Relaxed point defects in AlSiTe3 (P-31m)

Each is one defect in a periodic cell, named by the atoms that it adds and removes. Nearby atoms may have rearranged, and its site needn't be the most stable one. Unless it was free, the lattice is the bulk crystal's, which may come from another functional.

One interstitial Te atom (Al10Si10Te31, charge -4), loosely relaxed in r2SCAN+rVV10:
51
Lattice="-3.4315 -5.9435 7.1495 -10.2944 5.9435 0 -10.2944 -5.9435 -7.1495" pbc="T T T"
Al -17.179 -1.92 -7.116
Si -10.124 -5.784 -6.29
Te -14.933 -2.195 -5.35
Te -11.561 -3.971 -5.303
Te -18.329 -0.471 -5.065
Te -16.095 -0.14 -2.031
Te -12.526 -2.174 -1.903
Te -19.558 -6.061 -1.806
Te -15.93 -4.007 -1.836
Te -9.185 -3.924 -1.77
Te -5.665 -2.125 -1.812
Te -19.289 -2.03 -1.779
Te -12.51 2.054 -1.821
Te -12.704 -6.056 -1.66
Te -9.304 0.105 -1.711
Te -15.783 -8.147 -1.65
Si -13.717 -0.068 -1.251
Si -17.185 -6.086 -1.127
Si -6.868 -0.041 -1.093
Si -10.31 -6.026 -0.876
Te -11.741 -9.797 -0.226
Al -6.9 -4.149 -0.22
Al -13.738 -4.022 -0.052
Al -16.966 -2.054 -0.14
Al -10.329 -2.003 -0.073
Al -3.495 -2.045 -0.001
Al -3.428 1.914 0.004
Al -10.283 2.031 0.047
Al -13.637 -7.943 0.317
Al -9.709 -8.53 0.818
Si -13.715 -0.084 1.03
Si -17.193 -6.018 1.148
Si -6.944 -0.137 1.188
Si -10.282 -5.778 1.447
Te -7.805 -6.235 1.629
Te -4.83 -4.011 1.579
Te -11.263 -0.042 1.643
Te -11.53 3.924 1.573
Te -11.681 -3.663 1.705
Te -8.107 -2.294 1.724
Te -14.845 -2.157 1.813
Te -4.504 -0.061 1.809
Te -8.043 2.042 1.842
Te -14.775 -5.954 1.856
Te -18.132 -3.903 2.102
Te -11.595 -7.603 2.558
Te -13.029 1.852 4.113
Te -6.013 -6.062 5.37
Te -9.137 -3.854 5.417
Te -12.526 -2.129 5.359
Si -13.794 0.051 5.69
